Relaxed crystal structures

ZrBeAsP (Cc), relaxed in r2SCAN:
{"group": "Cc", "cell": {"a": 6.799, "b": 8.439, "c": 5.481, "beta": 114.85}, "sites": [["Be", "4a", 0, 0.1212, 0], ["Zr", "4a", 0.0364, 0.364, 0.3579], ["As", "4a", 0.3562, 0.1571, 0.2547], ["P", "4a", 0.3623, 0.4131, 0.7945]]}

LiSn2P3 (Cmc21), relaxed in r2SCAN:
{"group": "Cmc2_1", "cell": {"a": 12.288, "b": 7.121, "c": 6.699}, "sites": [["Li", "4a", 0, 0.3438, 0], ["Sn", "8b", 0.1626, 0.8336, -0.0065], ["P", "8b", 0.1649, 0.8275, 0.3754], ["P", "4a", 0, 0.3309, 0.3667]]}

NaSn2P3 (Cmc21), relaxed in r2SCAN:
{"group": "Cmc2_1", "cell": {"a": 12.826, "b": 7.502, "c": 6.755}, "sites": [["Na", "4a", 0, 0.3532, 0], ["Sn", "8b", 0.1649, 0.8452, 0.0272], ["P", "8b", 0.1808, 0.8364, 0.4031], ["P", "4a", 0, 0.2861, 0.4077]]}
